Relaxed structures: RuAl(110) on ZrN(110) (rock salt structure)

The metal film is strained to fit the substrate, and the learned potential PET-MAD placed it. DFT then relaxed the substrate's upper half and the film's two nearest planes, with the rest of the film rigid.

The substrate's slab alone (36 N and 36 Zr atoms), relaxed in r2SCAN+rVV10:
72
Lattice="0 9.1543 0 -9.7096 0 0 0 0 27.5989" pbc="T T F"
N -8.091 0 5.5
N -4.854 0 5.5
N -1.617 0 5.5
Zr -8.09 2.29 5.529
Zr -4.854 2.29 5.529
Zr -1.617 2.29 5.529
N -8.091 4.578 5.5
N -4.854 4.578 5.5
N -1.617 4.578 5.5
Zr -8.09 6.867 5.529
Zr -4.854 6.867 5.529
Zr -1.617 6.867 5.529
Zr -9.709 0.001 6.931
Zr -6.472 0.001 6.931
Zr -3.235 0.001 6.931
Zr -9.709 4.578 6.931
Zr -6.472 4.578 6.931
Zr -3.235 4.578 6.931
N -6.472 2.29 6.994
N -3.236 2.29 6.994
N 0.001 2.29 6.994
N -6.472 6.867 6.994
N -3.236 6.867 6.994
N 0.001 6.867 6.994
N -8.091 0 8.634
N -4.855 0 8.634
N -1.618 0 8.634
Zr -8.091 2.289 8.633
Zr -4.855 2.289 8.633
Zr -1.618 2.289 8.633
N -8.091 4.577 8.634
N -4.855 4.577 8.634
N -1.618 4.577 8.634
Zr -8.091 6.866 8.633
Zr -4.855 6.866 8.633
Zr -1.618 6.866 8.633
Zr -6.473 0 10.296
Zr -3.236 0 10.296
Zr 0 0 10.296
N -6.473 2.288 10.256
N -3.236 2.288 10.256
N 0 2.288 10.256
Zr -6.473 4.577 10.296
Zr -3.236 4.577 10.296
Zr 0 4.577 10.296
N -6.473 6.865 10.256
N -3.236 6.865 10.256
N 0 6.865 10.256
N -8.092 -0.001 11.911
N -4.855 -0.001 11.911
N -1.619 -0.001 11.911
N -8.092 4.576 11.911
N -4.855 4.576 11.911
N -1.619 4.576 11.911
Zr -8.091 2.288 11.97
Zr -4.855 2.288 11.97
Zr -1.618 2.288 11.97
Zr -8.091 6.865 11.97
Zr -4.855 6.865 11.97
Zr -1.618 6.865 11.97
Zr -6.473 -0.001 13.377
Zr -3.237 -0.001 13.377
Zr 0 -0.001 13.377
N -6.473 2.288 13.406
N -3.237 2.288 13.406
N 0 2.288 13.406
Zr -6.473 4.576 13.377
Zr -3.237 4.576 13.377
Zr 0 4.576 13.377
N -6.473 6.865 13.406
N -3.237 6.865 13.406
N 0 6.865 13.406

The strained film alone (28 Al and 28 Ru atoms), relaxed in r2SCAN+rVV10:
56
Lattice="0 9.1543 0 -9.7096 0 0 0 0 27.5989" pbc="T T F"
Ru -9.652 0.129 15.713
Al -4.798 0.129 15.735
Ru -6.878 1.436 15.713
Al -2.024 1.437 15.735
Al -8.959 2.744 15.735
Ru -4.104 2.744 15.713
Al -6.185 4.052 15.735
Ru -1.33 4.052 15.713
Ru -8.265 5.36 15.713
Al -3.411 5.36 15.735
Ru -5.491 6.668 15.713
Al -0.637 6.668 15.735
Al -7.572 7.975 15.735
Ru -2.717 7.975 15.713
Al -8.265 0.782 17.788
Ru -3.411 0.782 17.801
Al -5.491 2.09 17.788
Ru -0.636 2.09 17.801
Ru -7.572 3.397 17.801
Al -2.717 3.397 17.788
Al -9.652 4.705 17.788
Ru -4.798 4.705 17.801
Al -6.878 6.013 17.788
Ru -2.024 6.013 17.801
Ru -8.959 7.321 17.801
Al -4.104 7.32 17.788
Ru -6.185 8.628 17.801
Al -1.33 8.628 17.788
Ru -9.652 0.128 19.863
Al -4.798 0.128 19.863
Ru -6.878 1.436 19.863
Al -2.024 1.436 19.863
Al -8.959 2.744 19.863
Ru -4.104 2.744 19.863
Al -6.185 4.051 19.863
Ru -1.33 4.051 19.863
Ru -8.265 5.359 19.863
Al -3.411 5.359 19.863
Ru -5.491 6.667 19.863
Al -0.637 6.667 19.863
Al -7.572 7.975 19.863
Ru -2.717 7.975 19.863
Al -8.265 0.782 21.968
Ru -3.411 0.782 21.968
Al -5.491 2.09 21.968
Ru -0.636 2.09 21.968
Ru -7.572 3.397 21.968
Al -2.717 3.397 21.968
Al -9.652 4.705 21.968
Ru -4.798 4.705 21.968
Al -6.878 6.013 21.968
Ru -2.024 6.013 21.968
Ru -8.959 7.321 21.968
Al -4.104 7.321 21.968
Ru -6.185 8.629 21.968
Al -1.33 8.629 21.968
